Relaxed point defects in In2SiO5 (P-1)

Each is one defect in a periodic cell, named by the atoms that it adds and removes. Nearby atoms may have rearranged, and its site needn't be the most stable one. Unless it was free, the lattice is the bulk crystal's, which may come from another functional.

In in place of one O atom (In25O59Si12, charge +5), loosely relaxed in r2SCAN:
96
Lattice="1.1067 -8.6813 6.2092 4.1474 7.9091 6.1212 -8.9009 -0.4049 6.152" pbc="T T T"
O -0.861 -1.149 2.012
O -2.685 0.508 3.009
O -0.198 0.769 4.274
Si 1.335 0.187 4.479
O 2.283 1.504 4.718
O -3.93 -2.494 4.782
Si -2.387 -3.06 4.983
O -2.87 2.184 5.008
In -2.142 0.167 5.098
Si 2.981 5.164 5.059
O -1.472 -1.757 5.387
O -6.46 -0.733 5.69
In 1.867 -2.858 5.848
O 1.27 -0.794 5.786
O -0.192 3.464 6.011
O -2.382 -4.137 6.21
In -4.686 1.9 6.343
O 2.975 4.219 6.367
O -3.699 0.033 6.583
In -2.283 3.404 6.562
O -0.902 1.08 6.932
Si 0.093 2.356 7.242
O 1.285 -7.213 7.287
In -7.905 -0.906 7.288
In -0.252 -0.888 7.312
O 0.263 -2.979 7.43
O -7.358 -2.939 7.353
O 1.588 1.86 7.512
O -6.275 1.832 7.622
O -4.603 -2.3 7.652
O 0.768 6.154 7.834
Si -3.69 -0.956 7.885
Si 1.817 7.402 7.885
In -1.754 -3.532 8.106
O -2.162 -1.5 8.152
O -3.504 2.672 8.201
O -1.307 -5.594 8.279
In 3.837 4.718 8.395
O -0.586 3.128 8.544
In -4.057 4.758 8.627
O -5.813 -5.235 8.653
O 1.698 -5.086 8.674
In -6.027 -3.015 9.04
In 1.729 -2.943 8.966
In 0.233 -6.589 9.141
O 3.366 -0.228 9.107
In -0.715 5.328 9.074
O -4.243 -0.154 9.185
O 0.562 -1.125 9.289
O -7.054 -0.977 9.283
In -3.041 -6.286 9.434
In -5.252 1.783 9.445
In 2.473 1.896 9.404
O 2.225 4.109 9.723
O -2.947 -4.142 9.822
O -5.537 3.957 9.833
In -7.4 -5.871 10.031
O -7.762 -3.764 10.096
In -2.005 2.452 10.087
O -2.451 4.562 10.066
O -1.436 0.417 10.236
Si -5.406 -8.514 10.533
Si 0.041 -0.216 10.541
O -4.444 -7.179 10.713
O 1.037 1.068 10.718
O -5.096 -3.064 10.926
O 2.538 -2.955 10.884
In 4.234 -0.314 11.025
O -3.877 1.833 11.043
In -3.323 -0.222 11.12
O 3.763 1.745 11.09
Si -3.535 -3.445 11.198
O -5.019 6.101 11.42
O -2.652 -2.122 11.552
O 0.031 -1.205 11.856
In -1.638 5.063 12.029
O -6.649 -5.389 12.124
O -1.279 2.949 12.085
In 1.018 -3.028 12.243
O -3.324 -4.513 12.456
In 2.095 1.635 12.472
In -5.409 1.693 12.578
O -4.82 -0.396 12.682
O 2.845 -0.416 12.716
O -2.16 0.615 13.032
O -0.806 -3.345 13.45
In -1.536 -1.304 13.396
Si -1.249 1.935 13.366
Si -6.66 -6.262 13.469
O 0.301 1.391 13.644
O -5.79 -2.751 13.708
Si -4.892 -1.384 13.963
O -3.388 -1.977 14.336
O -4.695 2.193 14.499
O -0.678 -1.402 15.358
O -2.759 0.002 16.457

In in place of one O atom (In25O59Si12, charge -1), loosely relaxed in r2SCAN:
96
Lattice="1.1067 -8.6813 6.2092 4.1474 7.9091 6.1212 -8.9009 -0.4049 6.152" pbc="T T T"
O -0.882 -1.182 2.036
O -2.999 0.189 3.098
O 1.063 -3.396 3.981
O -0.261 0.771 4.105
Si 1.241 0.19 4.432
O 2.218 1.502 4.658
O -3.954 -2.642 4.757
O -2.729 2.175 4.933
Si -2.417 -3.137 5.082
In -2.121 0.136 5.054
O -1.509 -1.81 5.391
O 1.175 -0.783 5.734
O -6.293 -0.713 5.8
In 0.686 5.137 5.79
In 1.78 -2.888 5.941
O -0.042 3.079 5.856
O 2.905 4.363 6.188
O -2.354 -4.139 6.375
In -4.319 2.032 6.409
In -1.991 -6.28 6.453
O -3.652 -0.018 6.599
O 1.367 -7.37 6.928
O -0.987 0.896 6.964
Si -0.064 2.21 7.219
In -0.311 -1.007 7.345
In -7.857 -0.932 7.327
O -7.385 -3.013 7.399
O 0.288 -3.006 7.448
O -6.202 1.771 7.503
O 1.496 1.779 7.53
O -4.698 -2.291 7.654
O 0.846 5.97 7.736
Si -3.713 -0.999 7.901
Si 1.762 7.334 7.933
O -2.227 -1.614 8.191
O -3.555 2.567 8.311
O 4.096 2.636 8.303
O -1.258 -5.797 8.391
In -1.625 -3.667 8.423
O -0.556 3.052 8.537
In 3.788 4.718 8.465
O -5.955 -5.273 8.646
O 1.768 -5.346 8.657
In -0.701 5.247 8.942
In -6.069 -3.091 9.049
O 3.491 -0.066 9.111
In 1.705 -3.012 9.186
O -4.261 -0.189 9.206
O -7.067 -1.021 9.298
O 0.542 -0.938 9.297
In -2.989 -6.494 9.449
In -5.295 1.817 9.389
In 2.399 1.821 9.42
O -3.406 -4.342 9.777
O -5.299 4.046 9.778
O 2.23 4.016 9.833
In 0.244 -5.892 10.021
In -2.119 2.484 10.002
O -2.417 4.567 10.037
In -7.475 -5.914 10.087
O -1.533 0.491 10.205
Si -0.05 -0.115 10.567
Si -5.298 -8.472 10.681
O 3.261 -2.277 10.801
O 0.969 1.14 10.837
O -4.375 -7.13 10.875
O -5.305 -3 10.976
In 4.317 -0.373 11.123
O 3.738 1.704 11.094
O -3.978 1.824 11.085
Si -5.508 4.963 11.102
Si -3.801 -3.58 11.169
In -3.36 -0.222 11.165
In -0.843 -3.271 11.27
O -2.853 -2.242 11.383
O -4.452 6.12 11.504
O -0.242 -1.116 11.832
In -1.681 5.068 11.984
O -6.717 -5.424 12.135
O -1.348 2.933 12.093
O -3.605 -4.52 12.48
In -5.552 1.7 12.552
O -4.896 -0.387 12.664
O 2.829 -0.413 12.817
O -2.244 0.622 13.056
Si -6.658 -6.44 13.407
Si -1.309 1.936 13.375
O -1.034 -3.252 13.535
In -1.461 -1.176 13.653
O 0.217 1.355 13.673
O -5.916 -2.641 13.793
Si -4.929 -1.349 13.987
O -3.423 -1.944 14.28
In -2.801 -3.982 14.494
O -0.539 -1.358 15.511
O -2.657 -0.016 16.433

In in place of one O atom (In25O59Si12, charge -3), loosely relaxed in r2SCAN:
96
Lattice="1.1067 -8.6813 6.2092 4.1474 7.9091 6.1212 -8.9009 -0.4049 6.152" pbc="T T T"
O -0.892 -1.16 2.012
O -2.969 0.242 3.127
O -0.201 0.611 4.071
Si 1.292 0.11 4.442
O -3.953 -2.617 4.71
O 2.196 1.484 4.663
O -2.89 2.233 5.036
Si -2.402 -3.068 5.065
In -2.048 0.279 5.06
O -1.519 -1.725 5.366
O -6.316 -0.778 5.679
O 1.246 -0.809 5.771
In 1.827 -2.924 5.93
O -0.091 3.494 6.239
In -2.074 -6.193 6.415
O -2.368 -4.054 6.354
In -4.404 1.974 6.406
O 3.08 4.313 6.352
O -3.622 -0.027 6.565
O -0.913 0.999 6.92
O 1.376 -7.272 7.047
O 0.294 -3.022 7.342
In -0.318 -0.989 7.301
In -7.806 -0.894 7.324
Si -0.041 2.332 7.325
O -7.322 -2.979 7.412
O -6.146 1.416 7.388
O -4.669 -2.284 7.635
O 1.516 1.828 7.551
O 0.757 6.088 7.686
Si -3.693 -0.982 7.877
Si 1.758 7.38 7.948
O -2.206 -1.556 8.178
O -1.377 -5.786 8.297
O -3.648 2.569 8.337
O 4.124 2.605 8.335
O 2.424 -5.118 8.429
In 3.839 4.734 8.444
O -5.992 -5.316 8.613
In -1.563 -3.628 8.566
O -0.533 2.955 8.769
In -0.71 5.186 8.912
In -5.98 -3.143 9.058
In 1.585 -3.071 9.134
O 0.537 -0.808 9.222
O -4.273 -0.172 9.17
O 3.467 -0.094 9.172
O -6.988 -1.061 9.298
In -3.007 -6.46 9.423
In -5.4 1.872 9.372
In 2.411 1.855 9.431
In 0.666 -5.953 9.635
O -3.549 -4.304 9.832
O 2.269 4.083 9.818
O -5.321 4.067 9.914
In -7.485 -5.956 10.03
O -7.786 -3.809 10.114
In -2.191 2.45 10.052
O -2.444 4.551 10.064
O -1.572 0.454 10.284
Si -0.046 -0.08 10.541
Si -5.333 -8.542 10.55
O -4.405 -7.212 10.768
O 0.945 1.213 10.801
O -5.282 -2.869 11.023
O 3.173 -2.331 10.978
In -3.459 -0.257 11.139
O 3.739 1.722 11.111
O -4.036 1.786 11.069
Si -3.792 -3.511 11.245
In 4.268 -0.372 11.171
Si -5.577 4.943 11.265
In -0.92 -4.386 11.362
O -2.832 -2.196 11.516
O -4.534 6.157 11.581
O -6.54 -5.49 11.948
In 1.293 -2.89 11.868
O -0.023 -1.014 11.874
In -1.643 5.045 11.98
O -1.408 2.891 12.101
O -3.651 -4.507 12.534
In -5.562 1.724 12.572
O -4.929 -0.369 12.73
O 2.827 -0.354 12.835
O -2.262 0.536 13.052
Si -6.447 -6.442 13.255
In -1.514 -1.376 13.392
Si -1.348 1.859 13.361
O -1.065 -3.437 13.545
O 0.181 1.355 13.654
O -5.941 -2.643 13.838
Si -4.955 -1.359 14.032
O -3.45 -1.964 14.311
In -2.858 -3.983 14.596
O -0.64 -1.418 15.351
O -2.713 -0.067 16.449

In in place of one O atom (In25O59Si12, charge +2, atomic moments summing to 0.8 μB), loosely relaxed in r2SCAN:
96
Lattice="1.1067 -8.6813 6.2092 4.1474 7.9091 6.1212 -8.9009 -0.4049 6.152" pbc="T T T"
O -0.896 -1.168 2.072
O -2.926 0.292 3.113
O 1.079 -3.36 3.925
O -0.225 0.807 4.113
Si 1.273 0.193 4.427
O 2.228 1.513 4.666
O -3.938 -2.571 4.767
Si -2.388 -3.076 5.006
O -2.796 2.251 5.026
Si 3.081 5.206 5.031
In -2.07 0.194 5.082
O -1.479 -1.77 5.392
O -6.448 -0.77 5.712
O 1.195 -0.784 5.733
In 1.787 -2.862 5.849
O -0.104 3.355 5.995
O -2.351 -4.144 6.247
O 3.007 4.234 6.328
In -2.007 -6.297 6.409
In -4.388 1.965 6.445
O -3.62 -0.035 6.593
O -0.933 0.984 6.935
O 1.371 -7.262 7.002
Si -0.023 2.323 7.249
O -7.4 -2.948 7.335
In -7.94 -0.902 7.301
O 0.27 -2.982 7.437
In -0.278 -0.921 7.365
O -6.185 1.759 7.504
O 1.509 1.786 7.529
O -4.636 -2.321 7.65
O 0.774 6.065 7.759
Si -3.673 -1.013 7.901
Si 1.772 7.372 7.946
In -1.694 -3.654 8.186
O -2.17 -1.619 8.199
O -1.257 -5.723 8.337
O -3.561 2.577 8.327
In 3.791 4.699 8.374
O 1.948 -5.1 8.547
In -3.927 4.685 8.476
O -5.876 -5.22 8.638
O -0.527 3.052 8.634
In -6.093 -3.021 9.006
In 1.711 -2.978 9.004
In -0.699 5.234 9.022
O -4.225 -0.207 9.203
O 3.411 -0.211 9.178
O -7.062 -0.988 9.266
In -2.971 -6.494 9.44
O 0.55 -1.102 9.355
In -5.266 1.789 9.413
In 2.422 1.868 9.405
In 0.45 -5.905 9.795
O -5.424 4.005 9.819
O 2.23 4.081 9.751
O -3.038 -4.225 9.881
In -7.427 -5.878 10.012
In -2.08 2.441 10.039
O -2.438 4.547 10.089
O -1.466 0.421 10.25
Si -5.325 -8.496 10.603
Si 0.015 -0.177 10.601
O -4.354 -7.188 10.844
O 2.678 -2.866 10.844
O 1.025 1.097 10.776
O -5.221 -3.005 10.91
In 4.333 -0.256 11.115
O -3.938 1.796 11.088
O 3.754 1.765 11.079
Si -3.708 -3.451 11.188
In -3.336 -0.221 11.171
O -2.731 -2.174 11.5
O -4.945 6.142 11.482
In -1.171 -4.369 11.601
O -6.636 -5.376 12.045
O -0.007 -1.073 11.967
In -1.652 5.057 12.005
In 1.053 -2.975 12.119
O -1.32 2.924 12.082
O -3.401 -4.483 12.437
In -5.52 1.679 12.567
O -4.856 -0.393 12.721
O 2.844 -0.434 12.777
O -2.177 0.602 13.074
Si -6.579 -6.354 13.335
Si -1.268 1.937 13.374
In -1.522 -1.291 13.53
O -1.01 -3.375 13.59
O -5.878 -2.683 13.715
O 0.279 1.424 13.674
Si -4.911 -1.381 14.012
O -3.421 -2.001 14.333
O -4.749 2.178 14.482
O -0.588 -1.384 15.425
O -2.673 0.014 16.406

In in place of one O atom (In25O59Si12, charge +4, atomic moments summing to 0.6 μB), loosely relaxed in r2SCAN:
96
Lattice="1.1067 -8.6813 6.2092 4.1474 7.9091 6.1212 -8.9009 -0.4049 6.152" pbc="T T T"
O -0.908 -1.182 1.986
O -2.741 0.445 2.994
O -0.208 0.742 4.257
Si 1.332 0.175 4.473
O 2.274 1.498 4.705
O -3.92 -2.498 4.758
Si -2.383 -3.068 4.994
O -2.855 2.162 4.978
In -2.151 0.138 5.069
Si 3.077 5.203 5.079
O -1.465 -1.768 5.391
O -6.428 -0.718 5.711
O 1.267 -0.803 5.778
In 1.861 -2.874 5.889
O -0.178 3.406 6.025
O -2.376 -4.125 6.237
In -4.658 1.885 6.348
In -2.05 -6.264 6.351
O 3.034 4.221 6.361
In -2.27 3.425 6.495
O -3.686 0.014 6.579
O -0.911 1.056 6.941
O 1.297 -7.224 7.317
In -7.926 -0.922 7.279
In -0.254 -0.893 7.317
Si 0.086 2.326 7.261
O 0.254 -2.974 7.445
O -7.35 -2.948 7.364
O 1.589 1.834 7.516
O -6.253 1.821 7.62
O -4.613 -2.299 7.658
O 0.7 6.147 7.678
Si 1.768 7.372 7.84
Si -3.69 -0.964 7.892
In -1.724 -3.542 8.154
O -2.169 -1.513 8.166
O -3.479 2.67 8.176
O -1.308 -5.621 8.286
In 3.844 4.708 8.402
O -0.562 3.11 8.568
In -4.005 4.766 8.594
O -5.824 -5.24 8.668
O 1.739 -5.103 8.685
In -0.675 5.317 9.018
In -6.035 -3.023 9.052
In 1.645 -2.953 9.08
O 3.381 -0.194 9.103
In 0.249 -6.548 9.181
O -4.25 -0.148 9.181
O -7.065 -0.991 9.277
O 0.57 -1.017 9.279
In -3.046 -6.32 9.424
In 2.474 1.89 9.406
In -5.244 1.809 9.451
O 2.231 4.102 9.734
O -2.988 -4.164 9.807
O -5.456 3.976 9.855
In -7.41 -5.886 10.048
O -7.766 -3.774 10.119
In -2.014 2.473 10.086
O -2.417 4.575 10.062
O -1.472 0.449 10.229
Si -5.403 -8.519 10.544
Si 0.018 -0.149 10.542
O -4.447 -7.176 10.724
O 0.999 1.15 10.724
O -5.111 -3.066 10.943
O 2.716 -2.773 10.917
In 4.219 -0.356 11.017
In -3.336 -0.224 11.125
O 3.766 1.729 11.089
O -3.883 1.829 11.053
Si -3.546 -3.455 11.186
O -2.662 -2.13 11.533
O -4.877 6.119 11.454
O 0.01 -1.096 11.878
In 0.93 -3.038 12.018
In -1.63 5.079 12.022
O -6.65 -5.408 12.133
O -1.297 2.959 12.1
O -3.329 -4.529 12.434
In -5.42 1.686 12.579
O -4.849 -0.415 12.674
O 2.862 -0.382 12.71
O -2.184 0.623 13.05
In -1.531 -1.294 13.401
Si -1.266 1.94 13.375
Si -6.644 -6.281 13.479
O -0.878 -3.353 13.481
O 0.288 1.402 13.641
O -5.858 -2.746 13.773
Si -4.923 -1.397 13.967
O -3.411 -1.98 14.315
O -4.694 2.188 14.501
O -0.677 -1.402 15.366
O -2.758 -0.012 16.47

In in place of one Si atom (In25O60Si11, charge -1), loosely relaxed in r2SCAN:
96
Lattice="1.1067 -8.6813 6.2092 4.1474 7.9091 6.1212 -8.9009 -0.4049 6.152" pbc="T T T"
O -1.005 -1.237 2.028
O -3.025 0.194 3.041
O 1.053 -3.257 3.864
O -0.248 0.839 4.128
Si 1.244 0.225 4.415
O 2.251 1.485 4.698
O -3.92 -2.604 4.792
In -2.121 0.128 4.978
O -2.714 2.162 4.956
Si 2.974 5.186 5.029
Si -2.374 -3.119 5.088
O -1.475 -1.782 5.395
O -6.462 -0.801 5.671
O 1.191 -0.749 5.727
In 1.851 -2.768 5.834
O -0.124 3.338 6.006
O 3.034 4.182 6.318
O -2.309 -4.11 6.382
In -1.958 -6.248 6.481
In -4.275 2.024 6.452
O -3.572 -0.046 6.594
O 1.083 -7.558 6.91
O -0.925 0.981 6.95
O -7.376 -2.977 7.339
In -7.948 -0.973 7.296
In -0.303 -0.945 7.324
Si -0.041 2.318 7.273
O 0.305 -2.977 7.382
O 1.513 1.824 7.547
O -4.654 -2.295 7.635
O -5.991 1.504 7.55
O 0.681 5.988 7.629
Si 1.661 7.298 7.847
Si -3.659 -1.012 7.899
O -2.168 -1.635 8.213
O -1.192 -5.728 8.419
O -3.487 2.578 8.374
O 4.131 2.575 8.352
In -3.9 4.663 8.393
In 3.762 4.69 8.372
In -1.572 -3.634 8.464
O -5.89 -5.202 8.615
O -0.506 3.06 8.659
O 1.869 -5.101 9.05
In -6.049 -3.011 9.041
In -0.697 5.274 9.024
In 1.618 -2.977 9.096
O -4.196 -0.231 9.216
O 3.444 -0.187 9.228
O -7.1 -0.985 9.269
O 0.594 -0.958 9.273
In -5.273 1.827 9.427
In 2.403 1.844 9.448
In -2.947 -6.455 9.479
O -5.439 4.027 9.807
O 2.237 4.042 9.826
O -3.136 -4.256 9.879
In -7.451 -5.824 10.003
In -2.074 2.437 10.045
O -2.426 4.552 10.077
In 0.244 -5.794 10.182
O -0.182 -3.671 10.176
O -1.467 0.426 10.278
Si -5.325 -8.474 10.602
Si 0.029 -0.172 10.587
O 1.01 1.121 10.843
O -4.313 -7.208 10.87
O -5.113 -2.873 10.917
O 2.539 -2.943 10.993
O -3.934 1.762 11.102
O 3.748 1.804 11.111
In -3.359 -0.273 11.158
In 4.324 -0.261 11.186
Si -3.613 -3.492 11.255
O -5.008 6.092 11.462
O -2.689 -2.172 11.587
O -6.552 -5.165 11.78
O -0.023 -1.155 11.885
In -1.657 5.052 11.997
In 0.653 -3.209 12.074
O -1.309 2.919 12.083
O -3.567 -4.5 12.541
In -5.514 1.656 12.582
O 2.698 -0.438 12.733
O -4.839 -0.399 12.78
O -2.14 0.596 13.089
In -6.706 -6.317 13.388
Si -1.246 1.934 13.382
In -1.526 -1.328 13.477
O -0.932 -3.353 13.553
O 0.303 1.452 13.7
O -5.906 -2.661 13.8
Si -4.902 -1.392 14.072
O -3.41 -2.008 14.375
O -0.62 -1.359 15.411
O -2.666 0.062 16.436
